Relaxed surfaces of Sc2Hf3Ge4 (Pnma)

Miller indices refer to the conventional cell with roughly a = 7.0 Å, b = 13.5 Å, c = 7.2 Å. A slab's termination, or an adsorbate's site, needn't be the most stable one. Unless it was free, the lattice is the bulk crystal's, which may come from another functional.

A (010) slab (16 Ge, 12 Hf and 8 Sc atoms, net moment 5.8 μB), relaxed in r2SCAN:
36
Lattice="7.123 0 0 0 7.1902 0 0 0 27.3824" pbc="T T F"
Ge 2.177 0.103 7.536
Ge 5.738 3.492 7.536
Sc 3.383 4.842 8.338
Sc 6.945 5.944 8.338
Hf 4.454 1.262 8.48
Hf 0.893 2.333 8.48
Ge 6.636 0.883 10.28
Ge 3.074 2.712 10.28
Hf 5.728 3.598 10.33
Ge 1.199 4.603 10.314
Ge 4.761 6.182 10.314
Hf 2.167 7.187 10.33
Hf 4.513 1.193 12.032
Hf 0.951 2.402 12.032
Sc 3.382 4.861 12.334
Sc 6.944 5.925 12.334
Ge 2.072 0.238 13.124
Ge 5.633 3.357 13.124
Ge 1.49 3.833 14.258
Ge 5.051 6.952 14.258
Sc 0.179 1.266 15.049
Sc 3.741 2.33 15.049
Hf 6.172 4.788 15.35
Hf 2.61 5.997 15.35
Hf 4.956 0.003 17.053
Ge 2.362 1.008 17.069
Ge 5.924 2.587 17.069
Hf 1.395 3.592 17.053
Ge 4.049 4.479 17.102
Ge 0.487 6.307 17.102
Hf 6.23 4.857 18.902
Hf 2.669 5.928 18.902
Sc 0.178 1.247 19.045
Sc 3.74 2.348 19.045
Ge 1.385 3.698 19.847
Ge 4.946 7.087 19.847

A (100) slab (32 Ge, 24 Hf and 16 Sc atoms, net moment 2.6 μB), relaxed in r2SCAN:
72
Lattice="7.1902 0 0 0 13.5265 0 0 0 30.1712" pbc="T T F"
Ge 2.84 3.382 7.679
Sc 4.807 1.374 8.331
Sc 4.807 5.39 8.331
Hf 1.239 1.682 9.126
Hf 1.239 5.081 9.126
Ge 6.816 7.277 9.129
Ge 6.816 13.012 9.129
Hf 0.072 10.145 9.239
Ge 6.228 3.382 9.407
Ge 2.6 10.145 10.068
Ge 3.326 0.59 10.386
Hf 3.616 3.382 10.418
Ge 3.326 6.173 10.386
Hf 4.781 8.51 10.376
Hf 4.781 11.78 10.376
Ge 0.862 3.382 11.256
Sc 1.271 8.042 11.466
Sc 1.271 12.248 11.466
Sc 5.916 1.3 11.575
Sc 5.916 5.463 11.575
Ge 6.397 10.145 11.793
Hf 2.352 1.684 12.703
Hf 2.352 5.079 12.703
Hf 3.588 10.145 12.721
Ge 3.84 7.332 12.839
Ge 3.84 12.958 12.839
Ge 4.644 3.382 12.953
Ge 1.057 10.145 13.703
Ge 0.23 0.563 13.797
Ge 0.23 6.2 13.797
Hf 0.009 3.382 13.91
Hf 5.981 8.45 13.931
Hf 5.981 11.839 13.931
Ge 2.755 3.382 14.824
Sc 4.874 1.291 15.086
Sc 4.874 5.472 15.086
Sc 2.316 8.054 15.085
Sc 2.316 12.235 15.085
Ge 4.435 10.145 15.347
Hf 1.209 1.687 16.24
Hf 1.209 5.076 16.24
Hf 7.181 10.145 16.261
Ge 6.96 7.326 16.375
Ge 6.96 12.964 16.375
Ge 6.133 3.382 16.468
Ge 2.546 10.145 17.218
Ge 3.35 0.569 17.332
Ge 3.35 6.194 17.332
Hf 3.602 3.382 17.45
Hf 4.838 8.448 17.468
Hf 4.838 11.842 17.468
Ge 0.793 3.382 18.379
Sc 1.274 8.064 18.596
Sc 1.274 12.226 18.596
Sc 5.919 1.278 18.705
Sc 5.919 5.485 18.705
Ge 6.328 10.145 18.915
Hf 2.409 1.747 19.795
Hf 2.409 5.017 19.795
Ge 3.864 7.353 19.785
Hf 3.575 10.145 19.753
Ge 3.864 12.937 19.785
Ge 4.59 3.382 20.103
Ge 0.962 10.145 20.764
Hf 7.118 3.382 20.932
Ge 0.375 0.514 21.042
Ge 0.375 6.249 21.042
Hf 5.951 8.445 21.045
Hf 5.951 11.845 21.045
Sc 2.383 8.137 21.841
Sc 2.383 12.153 21.841
Ge 4.35 10.145 22.492

A (001) slab (32 Ge, 24 Hf and 16 Sc atoms, net moment 1.7 μB), relaxed in r2SCAN:
72
Lattice="7.123 0 0 0 13.5265 0 0 0 29.3796" pbc="T T F"
Hf 1.451 3.382 7.604
Ge 1.179 0.472 7.915
Ge 1.179 6.291 7.915
Ge 4.035 3.382 8.242
Ge 1.43 10.145 8.557
Hf 6.169 1.79 8.697
Hf 6.169 4.973 8.697
Sc 3.246 8.122 8.933
Sc 3.246 12.168 8.933
Sc 7.052 8.149 9.844
Sc 7.052 12.14 9.844
Hf 2.604 1.675 9.884
Hf 2.604 5.088 9.884
Ge 4.818 10.145 10.027
Ge 0.491 3.382 10.304
Ge 5.049 0.522 10.728
Ge 5.049 6.241 10.728
Hf 4.919 3.382 11.078
Hf 2.211 10.145 11.146
Ge 2.121 7.32 11.393
Ge 2.121 12.969 11.393
Ge 6.677 10.145 11.95
Ge 2.356 3.382 12.157
Hf 4.561 8.437 12.275
Hf 4.561 11.852 12.275
Sc 0.125 1.31 12.378
Sc 0.125 5.453 12.378
Sc 3.711 1.312 13.402
Sc 3.711 5.451 13.402
Hf 0.976 8.433 13.517
Hf 0.976 11.857 13.517
Ge 5.899 3.382 13.613
Ge 3.119 10.145 13.86
Ge 5.655 7.335 14.442
Ge 5.655 12.955 14.442
Hf 1.345 3.382 14.685
Hf 5.778 10.145 14.695
Ge 1.468 0.572 14.938
Ge 1.468 6.192 14.938
Ge 4.004 3.382 15.52
Ge 1.224 10.145 15.766
Hf 6.147 1.669 15.863
Hf 6.147 5.094 15.863
Sc 3.412 8.075 15.978
Sc 3.412 12.215 15.978
Sc 6.998 8.074 17.001
Sc 6.998 12.216 17.001
Hf 2.562 1.674 17.104
Hf 2.562 5.089 17.104
Ge 4.767 10.145 17.223
Ge 0.446 3.382 17.43
Ge 5.002 0.557 17.986
Ge 5.002 6.206 17.986
Hf 4.912 3.382 18.233
Hf 2.204 10.145 18.302
Ge 2.074 7.285 18.652
Ge 2.074 13.005 18.652
Ge 6.632 10.145 19.075
Ge 2.305 3.382 19.353
Sc 0.071 1.386 19.536
Sc 0.071 5.377 19.536
Hf 4.519 8.438 19.496
Hf 4.519 11.852 19.496
Sc 3.877 1.359 20.447
Sc 3.877 5.405 20.447
Hf 0.954 8.553 20.683
Hf 0.954 11.736 20.683
Ge 5.693 3.382 20.823
Ge 3.088 10.145 21.138
Ge 5.944 7.236 21.465
Ge 5.944 13.054 21.465
Hf 5.672 10.145 21.776

A (011) slab (32 Ge, 24 Hf and 16 Sc atoms, net moment 11.4 μB), relaxed in r2SCAN:
72
Lattice="7.123 0 0 0 15.3188 0 0 0 26.7282" pbc="T T F"
Ge 1.221 4.217 7.609
Ge 2.341 11.877 7.609
Ge 5.919 0.714 7.712
Ge 4.765 8.373 7.712
Sc 3.47 6.053 7.852
Sc 0.092 13.713 7.852
Hf 1.329 1.379 8.514
Hf 2.232 9.039 8.514
Sc 7.015 6.592 8.56
Sc 3.669 14.252 8.56
Hf 6.163 3.336 8.804
Hf 4.521 10.995 8.804
Ge 4.003 1.668 9.266
Ge 6.682 9.327 9.266
Hf 2.599 3.934 9.912
Hf 0.963 11.593 9.912
Ge 5.05 5.32 10.199
Ge 2.123 6.625 10.208
Ge 5.634 12.98 10.199
Ge 1.439 14.284 10.208
Hf 6.112 0.326 10.511
Hf 4.572 7.985 10.511
Ge 0.449 2.573 10.993
Ge 3.113 10.232 10.993
Hf 2.606 0.928 11.504
Hf 0.956 8.588 11.504
Hf 4.908 2.987 11.758
Hf 5.777 10.646 11.758
Sc 0.142 5.387 11.937
Sc 3.419 13.046 11.937
Ge 2.348 3.488 12.716
Ge 1.213 11.147 12.716
Ge 5.013 0.39 12.916
Sc 3.726 5.882 12.883
Ge 5.671 8.049 12.916
Sc 6.959 13.541 12.883
Sc 0.164 1.778 13.845
Ge 1.452 7.269 13.812
Sc 3.397 9.437 13.845
Ge 2.11 14.929 13.812
Ge 5.91 4.171 14.012
Ge 4.775 11.831 14.012
Sc 3.703 2.273 14.791
Sc 6.981 9.932 14.791
Hf 1.346 4.673 14.97
Hf 2.215 12.332 14.97
Hf 6.167 6.731 15.225
Hf 4.517 14.39 15.225
Ge 4.01 5.087 15.735
Ge 6.674 12.746 15.735
Hf 2.55 7.334 16.217
Hf 1.011 14.993 16.217
Ge 5.684 1.035 16.52
Ge 1.489 2.339 16.529
Ge 5 8.694 16.52
Ge 2.073 9.999 16.529
Hf 6.16 3.725 16.816
Hf 4.524 11.385 16.816
Ge 0.441 5.991 17.462
Ge 3.12 13.651 17.462
Hf 2.601 4.324 17.924
Hf 0.96 11.983 17.924
Sc 3.454 1.067 18.168
Hf 4.891 6.28 18.214
Sc 0.108 8.727 18.168
Hf 5.794 13.939 18.214
Sc 7.031 1.606 18.877
Sc 3.653 9.265 18.877
Ge 2.358 6.946 19.017
Ge 1.204 14.605 19.017
Ge 4.782 3.442 19.119
Ge 5.902 11.102 19.119
